Relaxed structures: Tl3Hf on amorphous Al2O3

The learned potential PET-MAD made the oxide and the electrode by melting and quenching. DFT then relaxed the atoms toward forces of 0.1 eV/Å.

A periodic stack of oxide and electrode (Al58Hf11O87Tl34), relaxed in r2SCAN:
190
Lattice="10.5 0 0 0 10.5 0 0 0 28.3248" pbc="T T T"
O 6.208 3.943 0.191
O 9.014 4.889 0.237
Al 2.863 6.245 0.183
Al 0.323 0.87 0.438
O 6.453 6.436 0.389
Al 5.716 2.253 0.477
O 3.961 1.804 0.625
O 2.888 4.551 0.59
Al 3.536 0.049 0.736
O 1.711 10.226 0.797
O 1.004 6.461 0.867
Al 2.656 2.959 1.002
Al 1.116 8.286 0.994
Al 7.429 5.122 1.124
Al 5.644 7.968 1.113
O 9.756 8.61 1.24
Al 10.13 5.612 1.43
O 4.062 7.02 1.496
O 4.929 9.782 1.547
O 10.149 1.524 1.928
O 6.206 1.788 2.098
O 8.718 6.452 2.203
O 8.036 10.113 2.516
Al 6.273 0.041 2.622
O 0.202 4.489 2.645
O 6.592 8.027 2.586
O 1.888 8.174 2.635
O 2.243 2.672 2.719
O 7.34 4.453 2.738
Al 8.444 8.328 2.651
Al 0.47 2.769 2.924
Al 3.246 6.96 3.104
Al 9.173 0.783 3.366
Al 6.587 3.029 3.505
O 2.636 5.384 3.68
Al 8.045 5.843 3.819
O 7.793 1.773 4.022
O 4.853 3.321 4.037
Al 1.022 8.742 4.044
Al 3.027 3.572 4.16
O 10.156 9.859 4.178
O 5.798 9.965 4.21
O 10.296 1.954 4.298
Al 0.795 5.34 4.261
Al 6.015 8.035 4.347
O 8.383 7.72 4.354
O 4.169 7.745 4.467
O 6.392 6.234 4.577
O 9.47 5.247 4.733
O 0.865 7.12 4.8
O 2.2 9.654 4.967
O 1.362 3.813 5.092
O 7.047 3.705 5.341
O 3.344 2.174 5.577
Al 7.887 2.118 5.828
Al 2.686 0.596 5.929
Al 0.333 2.546 5.856
Al 5.016 2.897 5.861
Al 3.334 8.542 5.857
Al 6.346 5.217 6.028
Al 10.068 10.233 6.022
Al 5.858 10.294 5.958
Al 8.196 7.804 6.143
O 6.601 8.625 6.123
O 8.61 0.564 6.255
O 6.125 1.523 6.271
O 0.961 0.929 6.444
Al 9.271 4.976 6.49
O 4.124 10.057 6.453
O 9.335 3.184 6.583
Al 0.728 7.267 6.646
O 9.835 8.523 6.631
O 4.969 4.432 6.696
O 7.835 6.072 6.742
O 2.315 7.812 7.018
O 0.097 5.786 7.21
Tl 4.253 7.171 9.484
Tl 9.274 0.091 9.843
Tl 1.461 2.326 9.956
Tl 0.744 5.474 10.216
Tl 6.243 9.753 10.39
Tl 6.123 4.849 10.664
Tl 8.61 7.13 11.329
Tl 1.358 8.871 11.475
Tl 3.752 1.357 11.659
Tl 6.898 2.11 11.669
Tl 3.314 4.855 12.005
Tl 9.709 3.622 12.227
Tl 4.293 8.377 12.514
Tl 0.629 1.083 12.841
Tl 8.647 10.05 12.886
Tl 0.706 6.402 13.308
Tl 7.237 4.945 13.613
Hf 5.878 0.036 13.837
Hf 4.995 2.953 14.073
Hf 1.711 3.547 14.231
Tl 6.943 7.744 14.367
Hf 3.025 0.815 14.591
Hf 8.171 2.1 14.594
Tl 4.318 5.683 14.969
Tl 0.761 8.994 15.058
Hf 3.699 8.478 15.448
Tl 9.673 4.425 15.733
Hf 0.303 1.349 16.111
Hf 8.176 10.008 16.081
Tl 5.697 1.198 16.577
Hf 6.546 4.067 16.632
Tl 1.71 6.019 16.578
Hf 3.407 3.11 16.651
Tl 8.4 6.917 17.059
Tl 2.838 0.189 17.682
Tl 5.85 8.713 17.711
Tl 8.605 2.07 17.975
Tl 10.397 9.346 18.13
Tl 4.705 5.862 18.19
Tl 0.925 3.332 18.401
Hf 2.706 8.012 18.752
Tl 0.197 6.19 19.231
Tl 7.685 4.865 19.369
Tl 4.299 2.754 19.529
Tl 6.9 0.579 20.172
O 3.279 8.312 20.647
O 0.379 2.583 21.203
O 6.462 7.615 21.29
O 8.955 0.062 21.594
Al 4.749 7.66 21.57
Al 10.416 1.02 21.728
Al 6.236 4.985 21.705
O 1.974 5.201 21.663
O 0.841 9.963 21.652
O 5.89 3.272 21.852
O 4.642 5.857 21.947
Al 0.641 6.449 21.985
O 9.554 7.428 22.081
Al 2.408 9.21 22.132
Al 1.029 3.781 22.238
Al 7.744 7.305 22.41
Al 9.672 9.192 22.477
Al 3.427 4.833 22.79
O 1.74 7.651 22.793
O 4.274 8.912 22.775
O 2.442 3.283 23.147
O 7.217 5.727 23.133
O 0.099 5.054 23.238
O 6.975 0.957 23.255
Al 5.846 2.436 23.405
O 7.896 8.709 23.457
O 10.159 1.487 23.591
O 2.41 10.358 23.611
Al 8.445 1.702 24.039
O 4.669 3.848 24.026
O 4.512 1.297 24.136
O 10.325 9.446 24.125
Al 4.107 9.956 24.203
O 7.427 3.149 24.27
O 3.161 5.806 24.343
Al 7.116 10.005 24.269
Al 2.346 7.328 24.404
Al 0.945 0.362 24.526
Al 3.259 2.5 24.502
Al 7.333 4.858 24.675
Al 0.017 5.459 24.931
O 0.768 7.037 25.244
O 3.291 8.543 25.245
O 1.742 1.763 25.336
O 5.7 9.721 25.291
O 8.18 0.477 25.392
Al 4.212 4.922 25.491
O 8.837 5.286 25.541
Al 10.388 8.574 25.638
O 6.037 5.128 25.876
O 3.295 3.491 26.088
O 1.084 9.817 26.206
O 0.547 4.367 26.288
Al 1.667 3.01 26.574
Al 2.617 9.127 26.735
O 8.886 2.71 26.832
O 9.18 8.201 26.761
Al 9.364 4.3 26.946
Al 8.179 1.212 26.983
Al 5.75 10.033 27.043
O 4.035 5.946 27.096
O 3.992 10.058 27.399
O 6.446 1.149 27.552
Al 5.624 5.385 27.579
O 9.29 0.254 27.993
O 2.313 7.954 27.967
O 6.788 9.004 28.128
Al 8.674 9.049 28.139
O 1.327 2.303 28.204

A periodic stack of oxide and electrode (Al58Hf11O87Tl34), relaxed in r2SCAN:
190
Lattice="10.5 0 0 0 10.5 0 0 0 28.0671" pbc="T T T"
O 4.176 5.238 0.045
O 4.737 2.257 0.086
O 6.953 3.854 0.245
O 10.31 7.328 0.158
O 6.243 10.41 0.166
Al 6.016 8.706 0.301
Al 5.258 3.909 0.479
O 0.571 1.639 0.735
O 7.678 8.143 0.781
Al 0.797 3.411 0.982
O 4.495 8.576 1.143
Al 5.893 1.246 1.152
Al 2.768 5.3 1.225
O 0.587 9.541 1.228
Al 8.049 3.517 1.539
O 1.495 6.439 1.788
O 7.525 1.788 1.928
O 2.358 3.628 1.887
O 9.804 3.909 1.853
Al 0.356 7.809 1.9
Al 0.897 0.534 2.125
O 4.961 3.877 2.265
O 6.141 6.899 2.508
O 4.856 1.272 2.617
O 9.364 6.97 2.621
Al 4.576 7.717 2.618
Al 7.747 7.714 2.586
O 7.672 4.744 2.747
O 3.653 6.207 2.742
O 2.428 0.924 2.874
Al 3.514 2.67 2.86
Al 5.961 5.173 2.97
Al 8.224 0.641 3.086
O 10.009 0.65 3.198
O 7.634 9.46 3.171
Al 9.468 5.236 3.265
Al 3.89 0.107 3.534
Al 2.026 6.438 3.548
O 1.186 8.087 3.654
O 4.352 8.915 3.957
O 0.618 5.406 4.066
O 3.036 3.106 4.588
O 7.642 7.346 4.647
O 5.799 5.217 4.679
O 8.154 1.012 4.842
Al 10.039 0.582 5.014
O 8.826 4.829 4.996
Al 7.753 9.055 4.962
O 3.978 0.737 5.164
O 2.733 5.987 5.236
Al 0.544 8.614 5.247
O 9.444 9.374 5.305
O 10.496 2.249 5.406
Al 7.348 5.806 5.429
O 1.172 10.296 5.519
Al 1.594 2.957 5.747
Al 4.414 5.664 5.76
Al 1.033 5.796 5.8
Al 4.833 8.9 5.848
O 6.444 9.763 5.915
Al 4.157 2.472 5.987
Al 9.436 3.564 6.085
Al 2.675 0.251 6.319
O 5.045 7.216 6.264
Al 7.228 1.085 6.393
O 0.613 7.339 6.396
O 5.77 2.052 6.595
O 0.639 4.27 6.566
O 4.539 4.146 6.671
O 2.576 1.963 6.841
O 8.065 2.823 6.891
O 3.518 9.383 6.92
O 7.071 5.32 7.065
Al 6.382 3.69 7.267
Tl 5.98 6.942 8.636
Tl 8.393 0.114 8.762
Tl 2.104 8.27 8.751
Tl 0.754 0.379 9.739
Tl 9.191 7.534 9.749
Tl 5.395 3.753 9.844
Tl 2.374 5.614 10.387
Tl 3.81 1.067 10.615
Tl 6.296 9.681 10.85
Tl 8.318 4.596 11.008
Hf 0.545 2.942 11.47
Hf 8.941 0.266 11.968
Hf 3.602 3.582 12.21
Tl 5.605 6.175 12.155
Tl 0.439 8.438 12.227
Tl 3.69 8.867 12.24
Tl 6.636 2.269 12.326
Hf 0.023 5.545 12.621
Hf 1.316 0.744 12.98
Hf 8.174 7.691 13.259
Tl 2.826 6.219 13.703
Hf 9.433 2.514 13.944
Tl 4.06 1.24 14.138
Tl 6.438 9.877 14.072
Hf 1.585 3.535 14.293
Tl 7.94 5.116 14.696
Hf 9.626 9.814 14.72
Tl 5.159 4.054 14.961
Tl 2.223 9.037 15.249
Hf 10.361 6.874 15.292
Tl 5.107 7.195 15.54
Tl 0.82 1.403 16.21
Hf 7.788 8.132 16.41
Tl 7.849 1.021 16.5
Tl 10.104 4.14 16.795
Tl 2.355 5.433 16.762
Tl 4.836 10.28 17.129
Tl 3.594 2.72 17.239
Tl 7.248 3.706 17.819
Tl 10.005 9.453 17.782
Tl 2.29 8.043 18.221
Tl 4.926 5.771 18.644
Tl 9.391 6.425 18.791
Tl 2.16 0.563 18.97
Tl 6.77 8.767 19.238
O 3.649 7.532 20.954
O 2.092 4.877 21.146
O 5.493 10.027 21.097
O 9.15 2.827 21.153
Al 2.348 6.52 21.495
O 0.768 7.439 21.511
O 6.23 2.615 21.704
Al 4.251 8.96 21.745
O 1.147 2.065 21.8
Al 7.813 3.594 21.781
O 7.894 5.446 21.804
Al 9.367 6.687 21.875
O 2.699 9.934 21.889
Al 6.328 0.768 22.003
O 10.387 10.328 22.004
Al 9.918 1.64 22.143
O 8.495 8.152 22.148
Al 1.116 9.086 22.099
O 3.51 2.507 22.218
Al 1.983 3.564 22.188
O 8.034 0.635 22.308
Al 2.452 1.07 22.491
Al 4.948 3.371 22.683
O 5.082 5.16 22.744
Al 8.881 9.685 22.77
Al 6.808 5.444 23.214
O 2.615 6.518 23.311
O 4.663 8.405 23.418
O 5.532 0.549 23.588
O 7.479 3.807 23.604
O 9.972 6.24 23.571
Al 4.367 6.606 23.831
O 1.038 8.698 23.834
O 9.988 2.321 23.885
O 1.95 3.706 24.018
O 1.827 0.783 24.119
Al 1.086 6.96 24.083
O 6.315 6.589 24.4
O 4.879 3.146 24.496
O 9.303 9.962 24.487
Al 8.598 2.994 24.766
Al 4.988 9.622 24.815
Al 5.766 1.673 24.94
Al 1.133 2.254 24.945
Al 0.592 10.098 24.923
Al 3.357 3.942 25.142
Al 9.534 5.899 25.318
O 7.515 1.631 25.406
O 3.932 5.644 25.4
O 6.753 9.309 25.41
O 9.131 4.304 25.738
O 0.711 6.356 25.721
Al 6.875 7.559 25.716
Al 8.167 10.442 25.767
O 4.686 0.665 25.868
O 3.955 8.573 25.883
O 0.304 1.141 26.075
O 8.544 7.209 26.131
O 2.667 2.683 26.183
O 1.027 9.236 26.423
Al 4.18 6.65 26.899
Al 3.599 1.412 27.044
Al 2.675 8.993 27.017
O 5.829 7.336 27.117
O 9.096 9.939 27.206
Al 1.059 6.389 27.458
O 2.613 7.254 27.537
Al 0.508 0.141 27.578
Al 8.963 8.217 27.635
O 2.605 0.141 27.691
O 1.367 4.738 27.983

A periodic stack of oxide and electrode (Al58Hf11O87Tl34), relaxed in r2SCAN:
190
Lattice="10.5 0 0 0 10.5 0 0 0 29.032" pbc="T T T"
O 4.66 2.873 0.017
Al 3.834 1.279 0.108
O 5.778 7.554 0.23
Al 9.471 5.292 0.27
O 5.067 10.367 0.403
Al 6.299 3.227 0.54
O 8.884 3.553 0.46
Al 2.353 5.6 0.452
Al 4.309 8.65 0.578
O 1.308 9.591 0.612
Al 9.913 9.58 0.561
O 7.161 1.707 0.812
Al 6.772 10.473 0.836
O 9.944 0.812 0.896
O 0.64 5.187 0.853
O 8.36 6.384 0.891
O 2.929 7.156 1.056
Al 1.332 0.847 1.351
Al 6.748 6.465 1.358
Al 8.897 2.078 1.539
O 5.91 4.815 1.451
O 3.23 1.301 1.921
O 2.792 4.561 1.907
O 9.654 8.693 2.049
O 0.649 2.468 2.314
Al 1.064 4.188 2.357
O 4.172 8.931 2.369
Al 4.435 4.756 2.497
O 6.953 9.73 2.498
Al 3.171 7.532 2.76
O 7.051 7.126 3.027
O 1.036 0.054 3.107
O 8.252 2.079 3.135
Al 8.199 8.527 3.059
O 4.421 6.342 3.256
Al 0.378 8.936 3.332
Al 3.893 1.917 3.419
Al 5.393 9.655 3.472
O 4.787 3.491 3.645
O 1.713 7.79 3.715
O 5.325 0.903 3.813
O 0.362 4.672 3.823
Al 0.915 1.626 3.893
Al 7.092 1.442 4.251
Al 5.781 6.925 4.298
O 2.455 2.419 4.419
O 9.431 8.566 4.403
O 5.399 8.514 4.742
O 7.74 0.145 5.186
O 10.489 1.288 5.311
Al 5.452 3.849 5.347
O 6.142 5.512 5.285
O 2.529 5.62 5.382
O 6.779 2.701 5.487
Al 10.469 4.935 5.474
Al 1.782 7.176 5.493
Al 2.585 3.895 5.645
O 0.117 6.653 5.941
O 8.837 4.54 5.985
Al 9.127 0.391 6.112
Al 9.407 7.959 6.088
O 4.11 3.553 6.356
O 0.962 3.687 6.431
O 1.952 8.65 6.353
Al 7.485 5.646 6.516
O 7.928 7.271 6.572
Al 7.93 3.183 6.765
Al 0.375 2.09 6.888
O 9.876 9.48 6.923
O 9.067 1.911 7.209
Al 1.159 9.659 7.512
O 6.952 4.375 7.614
O 1.268 0.897 7.716
Tl 4.627 4.803 8.736
Tl 7.213 9.648 9.458
Tl 1.957 8.425 9.895
Tl 6.223 2.298 10.407
Tl 1.627 1.421 10.604
Tl 4.86 7.92 10.586
Tl 0.146 5.944 10.784
Tl 7.799 7.407 11.598
Tl 8.292 4.215 11.73
Tl 10.18 9.286 11.874
Tl 5.115 4.921 12.179
Tl 6.596 0.159 12.639
Hf 2.741 6.836 12.646
Tl 9.547 1.593 12.794
Tl 2.936 9.804 12.817
Tl 1.58 3.852 13.053
Tl 3.921 1.99 13.496
Hf 5.39 7.952 13.697
Tl 0.067 6.786 13.856
Hf 6.733 2.885 14.109
Hf 7.594 5.894 14.292
Hf 8.245 9.036 14.606
Hf 9.64 3.872 14.989
Hf 4.639 5.306 15.115
Tl 0.582 9.692 15.285
Hf 3.088 7.966 15.521
Tl 5.575 10.244 15.888
Tl 8.459 1.275 16.031
Tl 1.388 2.17 16.009
Tl 1.678 5.312 16.154
Hf 6.372 7.395 16.456
Hf 9.376 6.541 16.597
Hf 7.221 4.267 16.7
Tl 4.679 2.685 16.818
Tl 2.99 0.129 17.519
Tl 8.497 9.153 17.852
Tl 1.214 7.885 18.01
Tl 4.087 6.224 18.091
Tl 9.719 3.763 18.315
Tl 7.182 1.374 18.943
Tl 2.331 3.553 18.877
Tl 7.393 6.231 19.096
Tl 5.033 9.033 19.359
Tl 5.393 3.935 19.854
Tl 0.444 0.085 19.98
O 9.102 5.883 20.771
Al 9.964 4.425 21.338
O 0.351 2.868 21.682
O 0.484 8.408 21.653
Al 9.985 7 21.768
O 9.17 0.475 21.936
O 0.596 5.576 22.201
O 2.384 1.119 22.353
O 8.582 3.652 22.412
O 3.101 4.187 22.426
O 6.432 5.792 22.449
Al 9.487 2.061 22.537
Al 1.957 2.785 22.521
Al 4.782 4.92 22.574
O 8.621 7.897 22.705
Al 9.079 9.636 23.047
Al 1.341 8.611 23.138
O 3.859 6.376 23.169
O 3.003 9.158 23.197
Al 7.35 4.522 23.332
Al 2.139 5.548 23.278
Al 7.174 7.11 23.394
Al 3.364 0.425 23.595
O 5.819 3.707 23.739
O 5.944 8.233 23.948
O 1.451 7.081 24.035
Al 4.136 7.954 23.983
O 0.135 9.589 24.038
O 1.372 3.48 24.067
O 7.85 10.148 24.221
O 9.582 1.934 24.294
O 3.663 2.046 24.372
O 7.837 5.818 24.542
O 4.52 10.204 24.79
Al 5.282 2.5 24.994
Al 6.261 9.837 24.955
Al 10.482 3.179 25.335
Al 2.725 3.382 25.344
Al 8.38 1.127 25.433
O 6.572 1.363 25.419
O 10.273 4.997 25.448
O 2.54 5.264 25.411
Al 0.948 6.361 25.625
O 10.026 7.539 25.742
O 3.689 7.904 25.69
Al 10.453 9.286 25.767
Al 8.873 6.158 26.036
O 4.377 3.456 26.187
O 1.432 2.472 26.281
O 9.037 10.179 26.403
O 8.995 2.566 26.498
Al 4.095 9.543 26.571
Al 3.362 6.385 26.689
O 5.89 9.126 26.666
O 1.378 9.915 26.665
O 7.755 7.38 26.943
O 5.153 6.047 26.961
O 3.7 0.692 27.238
Al 1.966 1.065 27.191
O 1.683 6.983 27.209
Al 6.069 7.463 27.416
Al 8.54 8.854 27.518
O 9.07 5.194 27.577
Al 8.364 3.592 27.725
Al 4.83 4.273 27.663
O 6.64 3.871 27.943
O 3.267 5.094 28.112
Al 1.557 8.632 28.095
O 3.43 8.708 28.079
O 10.168 8.539 28.152
O 2.007 1.531 28.863
O 8.026 9.612 29.002
